Relaxed structures from a DFT study of the etch step (*O)(*Si)(*SiCl)SiCl + HCl(g) → (*Si)(*SiCl)SiCl2···*OH (HCl adding across the Si-O back bond; O inserted in one of its back bonds) on Si(100)-(2×1), with one Cl on each dimer atom

They can include metastable forms, forms that only their symmetry keeps from distorting, and reference structures, such as a clean host or a free molecule. Many lattices were held, and may come from another functional. Learned potentials proposed many of the starting structures, and made any amorphous part.

A slab (9 Cl, 17 H, 1 O and 56 Si atoms), relaxed in r2SCAN+rVV10 with the first 32 atoms held:
83
Lattice="10.8715 0 0 0 10.8715 0 0 0 27.5" pbc="T T F"
H 0.805 0.805 6.004
H 6.24 0.804 6
H 1.913 1.913 6.004
H 7.35 1.914 6
H 3.523 3.523 6.004
H 8.958 3.522 6
H 4.63 4.63 6.004
H 10.068 4.632 6
H 0.804 6.24 6
H 6.241 6.241 6.004
H 1.914 7.35 6
H 7.348 7.348 6.004
H 3.522 8.958 6
H 8.959 8.959 6.004
H 4.632 10.068 6
H 10.066 10.066 6.004
Si 0 0 6.927
Si 5.436 0 6.927
Si 2.718 2.718 6.927
Si 8.154 2.718 6.927
Si 0 5.436 6.927
Si 5.436 5.436 6.927
Si 2.718 8.154 6.927
Si 8.154 8.154 6.927
Si 4.077 1.359 8.286
Si 9.513 1.359 8.286
Si 1.359 4.077 8.286
Si 6.795 4.077 8.286
Si 4.077 6.795 8.286
Si 9.513 6.795 8.286
Si 1.359 9.513 8.286
Si 6.795 9.513 8.286
Si 8.13 0.023 9.64
Si 5.45 2.705 9.645
Si 10.855 2.734 9.635
Si 8.163 5.418 9.629
Si 2.701 5.455 9.641
Si 0.034 8.123 9.638
Si 5.413 8.177 9.644
Si 2.739 10.852 9.652
Si 1.369 1.377 10.935
Si 4.085 4.097 10.937
Si 6.796 6.798 10.92
Si 9.526 9.511 10.899
Si 9.488 4.059 11.036
Si 6.78 1.359 11.07
Si 1.366 6.78 11.08
Si 4.075 9.505 11.089
Si 8.166 8.164 12.221
Si 0.013 10.86 12.225
Si 2.718 2.76 12.268
Si 5.455 5.444 12.267
Si 10.823 5.418 12.418
Si 5.421 0.017 12.482
Si 8.152 2.706 12.455
Si 2.733 8.126 12.494
Si 9.53 1.227 13.688
Si 3.998 1.456 13.743
Si 1.242 3.926 13.694
Si 6.767 4.144 13.725
Si 9.452 6.858 13.692
Si 6.887 9.47 13.691
Si 1.31 9.572 13.706
Si 4.227 6.773 13.77
Si 2.198 0.497 14.937
Si 0.411 2.117 14.911
O 1.988 4.774 14.899
Si 7.679 5.953 14.937
Si 6.02 7.711 14.928
Si 10.398 8.63 14.908
Si 8.673 10.322 14.931
Si 5.027 3.186 14.984
Si 3.552 5.076 15.249
Cl 5.632 2.517 16.832
Cl 10.858 2.727 16.827
Cl 0.062 8.093 16.819
Cl 5.577 8.343 16.834
Cl 2.688 0.021 16.872
Cl 8.164 5.462 16.872
Cl 8.259 10.836 16.874
Cl 3.597 5.572 17.237
H 2.903 3.548 18.651
Cl 2.8 2.764 19.66

A slab (9 Cl, 17 H, 1 O and 56 Si atoms), relaxed in r2SCAN+rVV10 with the first 32 atoms held:
83
Lattice="10.8715 0 0 0 10.8715 0 0 0 27.5" pbc="T T F"
H 0.805 0.805 6.004
H 6.24 0.804 6
H 1.913 1.913 6.004
H 7.35 1.914 6
H 3.523 3.523 6.004
H 8.958 3.522 6
H 4.63 4.63 6.004
H 10.068 4.632 6
H 0.804 6.24 6
H 6.241 6.241 6.004
H 1.914 7.35 6
H 7.348 7.348 6.004
H 3.522 8.958 6
H 8.959 8.959 6.004
H 4.632 10.068 6
H 10.066 10.066 6.004
Si 0 0 6.927
Si 5.436 0 6.927
Si 2.718 2.718 6.927
Si 8.154 2.718 6.927
Si 0 5.436 6.927
Si 5.436 5.436 6.927
Si 2.718 8.154 6.927
Si 8.154 8.154 6.927
Si 4.077 1.359 8.286
Si 9.513 1.359 8.286
Si 1.359 4.077 8.286
Si 6.795 4.077 8.286
Si 4.077 6.795 8.286
Si 9.513 6.795 8.286
Si 1.359 9.513 8.286
Si 6.795 9.513 8.286
Si 8.13 0.023 9.64
Si 5.45 2.705 9.645
Si 10.855 2.734 9.635
Si 8.163 5.417 9.629
Si 2.701 5.455 9.642
Si 0.035 8.123 9.639
Si 5.413 8.177 9.644
Si 2.739 10.852 9.652
Si 1.369 1.377 10.935
Si 4.085 4.096 10.937
Si 6.796 6.797 10.92
Si 9.526 9.511 10.899
Si 9.487 4.059 11.035
Si 6.78 1.358 11.069
Si 1.366 6.78 11.081
Si 4.074 9.504 11.089
Si 8.166 8.163 12.221
Si 0.012 10.859 12.226
Si 2.716 2.76 12.269
Si 5.454 5.444 12.265
Si 10.823 5.417 12.418
Si 5.422 0.014 12.482
Si 8.152 2.704 12.454
Si 2.734 8.125 12.495
Si 9.532 1.227 13.689
Si 3.996 1.452 13.741
Si 1.242 3.928 13.697
Si 6.767 4.143 13.723
Si 9.451 6.856 13.692
Si 6.888 9.468 13.692
Si 1.309 9.569 13.706
Si 4.228 6.771 13.77
Si 2.194 0.495 14.935
Si 0.41 2.119 14.915
O 1.986 4.78 14.898
Si 7.678 5.949 14.937
Si 6.021 7.708 14.93
Si 10.397 8.627 14.909
Si 8.675 10.321 14.93
Si 5.017 3.192 14.97
Si 3.547 5.083 15.257
Cl 5.649 2.508 16.822
Cl 10.862 2.724 16.83
Cl 0.057 8.09 16.821
Cl 5.583 8.342 16.836
Cl 2.684 0.011 16.871
Cl 8.169 5.446 16.868
Cl 8.265 10.832 16.876
Cl 3.61 5.562 17.235
H 3.72 2.735 18.562
Cl 2.892 2.696 19.541

A slab (9 Cl, 17 H, 1 O and 56 Si atoms), relaxed in r2SCAN+rVV10 with the first 32 atoms held:
83
Lattice="10.8715 0 0 0 10.8715 0 0 0 27.5" pbc="T T F"
H 0.805 0.805 6.004
H 6.24 0.804 6
H 1.913 1.913 6.004
H 7.35 1.914 6
H 3.523 3.523 6.004
H 8.958 3.522 6
H 4.63 4.63 6.004
H 10.068 4.632 6
H 0.804 6.24 6
H 6.241 6.241 6.004
H 1.914 7.35 6
H 7.348 7.348 6.004
H 3.522 8.958 6
H 8.959 8.959 6.004
H 4.632 10.068 6
H 10.066 10.066 6.004
Si 0 0 6.927
Si 5.436 0 6.927
Si 2.718 2.718 6.927
Si 8.154 2.718 6.927
Si 0 5.436 6.927
Si 5.436 5.436 6.927
Si 2.718 8.154 6.927
Si 8.154 8.154 6.927
Si 4.077 1.359 8.286
Si 9.513 1.359 8.286
Si 1.359 4.077 8.286
Si 6.795 4.077 8.286
Si 4.077 6.795 8.286
Si 9.513 6.795 8.286
Si 1.359 9.513 8.286
Si 6.795 9.513 8.286
Si 8.13 0.023 9.64
Si 5.45 2.705 9.645
Si 10.855 2.734 9.634
Si 8.163 5.418 9.629
Si 2.701 5.455 9.642
Si 0.034 8.123 9.638
Si 5.412 8.177 9.644
Si 2.739 10.851 9.653
Si 1.369 1.378 10.935
Si 4.086 4.097 10.937
Si 6.794 6.797 10.92
Si 9.526 9.511 10.898
Si 9.488 4.059 11.035
Si 6.779 1.357 11.07
Si 1.367 6.78 11.081
Si 4.075 9.503 11.09
Si 8.165 8.164 12.22
Si 0.013 10.859 12.224
Si 2.718 2.76 12.269
Si 5.455 5.444 12.267
Si 10.824 5.417 12.417
Si 5.421 0.014 12.483
Si 8.151 2.705 12.453
Si 2.736 8.123 12.497
Si 9.526 1.223 13.685
Si 3.998 1.454 13.743
Si 1.241 3.925 13.694
Si 6.766 4.142 13.724
Si 9.451 6.856 13.688
Si 6.884 9.465 13.694
Si 1.31 9.57 13.705
Si 4.224 6.765 13.775
Si 2.196 0.496 14.935
Si 0.408 2.114 14.906
O 1.983 4.768 14.907
Si 7.682 5.947 14.936
Si 6.02 7.702 14.932
Si 10.396 8.629 14.903
Si 8.672 10.318 14.929
Si 5.027 3.184 14.982
Si 3.548 5.07 15.26
Cl 5.664 2.499 16.815
Cl 10.847 2.724 16.822
Cl 0.057 8.093 16.817
Cl 5.581 8.331 16.84
Cl 2.681 0.015 16.873
Cl 8.193 5.457 16.864
Cl 8.269 10.826 16.877
Cl 3.588 5.554 17.241
H 0.712 5.35 18.076
Cl 0.331 5.408 19.298

A slab (9 Cl, 17 H, 1 O and 56 Si atoms), relaxed in r2SCAN+rVV10 with the first 32 atoms held:
83
Lattice="10.8715 0 0 0 10.8715 0 0 0 27.5" pbc="T T F"
H 0.805 0.805 6.004
H 6.24 0.804 6
H 1.913 1.913 6.004
H 7.35 1.914 6
H 3.523 3.523 6.004
H 8.958 3.522 6
H 4.63 4.63 6.004
H 10.068 4.632 6
H 0.804 6.24 6
H 6.241 6.241 6.004
H 1.914 7.35 6
H 7.348 7.348 6.004
H 3.522 8.958 6
H 8.959 8.959 6.004
H 4.632 10.068 6
H 10.066 10.066 6.004
Si 0 0 6.927
Si 5.436 0 6.927
Si 2.718 2.718 6.927
Si 8.154 2.718 6.927
Si 0 5.436 6.927
Si 5.436 5.436 6.927
Si 2.718 8.154 6.927
Si 8.154 8.154 6.927
Si 4.077 1.359 8.286
Si 9.513 1.359 8.286
Si 1.359 4.077 8.286
Si 6.795 4.077 8.286
Si 4.077 6.795 8.286
Si 9.513 6.795 8.286
Si 1.359 9.513 8.286
Si 6.795 9.513 8.286
Si 8.125 0.025 9.637
Si 5.447 2.703 9.641
Si 10.867 2.73 9.632
Si 8.153 5.424 9.631
Si 2.701 5.452 9.644
Si 0.037 8.117 9.63
Si 5.409 8.184 9.644
Si 2.744 10.853 9.669
Si 4.105 4.109 10.939
Si 6.78 6.804 10.924
Si 9.53 9.508 10.876
Si 1.383 1.398 10.961
Si 9.486 4.047 11.012
Si 6.765 1.353 11.067
Si 1.377 6.792 11.08
Si 4.069 9.488 11.11
Si 8.164 8.174 12.2
Si 0.023 10.839 12.201
Si 2.775 2.773 12.311
Si 5.438 5.467 12.288
Si 8.157 2.694 12.428
Si 10.804 5.431 12.384
Si 5.41 0.016 12.495
Si 2.763 8.077 12.533
Si 9.502 1.173 13.641
Si 1.194 3.903 13.631
Si 6.8 4.158 13.68
Si 9.437 6.856 13.671
Si 6.855 9.432 13.685
Si 1.327 9.567 13.684
Si 4.015 1.457 13.814
Si 4.103 6.589 13.876
Si 0.354 2.09 14.869
Si 7.656 5.968 14.919
Si 5.941 7.664 14.894
Si 10.415 8.605 14.867
Si 8.672 10.267 14.927
Si 2.179 0.48 14.974
Si 5.166 3.156 15.002
O 1.803 4.852 15.034
Si 3.531 4.826 15.609
H 1.244 4.608 15.811
Cl 6.119 2.351 16.639
Cl 10.451 2.934 16.601
Cl 0.07 7.993 16.765
Cl 5.75 8.473 16.786
Cl 2.621 10.645 16.849
Cl 8.095 5.549 16.886
Cl 8.445 10.745 16.912
Cl 2.851 3.142 16.967
Cl 3.597 6.136 17.187

A slab (9 Cl, 17 H, 1 O and 56 Si atoms), relaxed in r2SCAN+rVV10 with the first 32 atoms held:
83
Lattice="10.8715 0 0 0 10.8715 0 0 0 27.5" pbc="T T F"
H 0.805 0.805 6.004
H 6.24 0.804 6
H 1.913 1.913 6.004
H 7.35 1.914 6
H 3.523 3.523 6.004
H 8.958 3.522 6
H 4.63 4.63 6.004
H 10.068 4.632 6
H 0.804 6.24 6
H 6.241 6.241 6.004
H 7.348 7.348 6.004
H 1.914 7.35 6
H 3.522 8.958 6
H 8.959 8.959 6.004
H 4.632 10.068 6
H 10.066 10.066 6.004
Si 0 0 6.927
Si 5.436 0 6.927
Si 2.718 2.718 6.927
Si 8.154 2.718 6.927
Si 0 5.436 6.927
Si 5.436 5.436 6.927
Si 2.718 8.154 6.927
Si 8.154 8.154 6.927
Si 4.077 1.359 8.286
Si 9.513 1.359 8.286
Si 1.359 4.077 8.286
Si 6.795 4.077 8.286
Si 4.077 6.795 8.286
Si 9.513 6.795 8.286
Si 1.359 9.513 8.286
Si 6.795 9.513 8.286
Si 8.128 0.032 9.636
Si 5.455 2.71 9.644
Si 10.846 2.737 9.629
Si 8.14 5.428 9.633
Si 2.71 5.453 9.641
Si 0.046 8.122 9.637
Si 5.414 8.17 9.65
Si 2.747 10.837 9.659
Si 1.368 1.379 10.915
Si 4.113 4.117 10.944
Si 9.535 9.521 10.875
Si 9.453 4.051 11.018
Si 6.776 6.795 10.958
Si 6.776 1.364 11.072
Si 1.389 6.781 11.082
Si 4.079 9.476 11.111
Si 2.753 2.743 12.228
Si 8.179 8.187 12.196
Si 0.021 10.861 12.209
Si 5.443 5.443 12.349
Si 10.802 5.419 12.354
Si 5.428 0.009 12.474
Si 8.123 2.722 12.478
Si 2.768 8.075 12.555
Si 1.23 3.897 13.564
Si 9.452 6.857 13.641
Si 9.529 1.232 13.667
Si 3.988 1.434 13.721
Si 6.915 9.488 13.678
Si 1.315 9.555 13.679
Si 6.743 4.137 13.81
Si 4.246 6.732 13.933
Si 0.433 2.113 14.847
O 1.978 4.863 14.76
Si 2.191 0.477 14.907
Si 10.406 8.621 14.864
Si 8.707 10.323 14.919
Si 4.991 3.093 15.043
Si 7.734 5.973 14.96
Si 6.073 7.765 14.965
H 1.387 5.04 15.521
Si 3.814 5.112 15.684
Cl 5.723 2.071 16.678
Cl 8.692 5.485 16.723
Cl 5.525 8.667 16.74
Cl 0.058 2.779 16.761
Cl 0.116 8.147 16.782
Cl 2.613 0.053 16.872
Cl 8.418 10.793 16.898
Cl 5.52 5.415 16.982
Cl 2.526 5.443 17.319
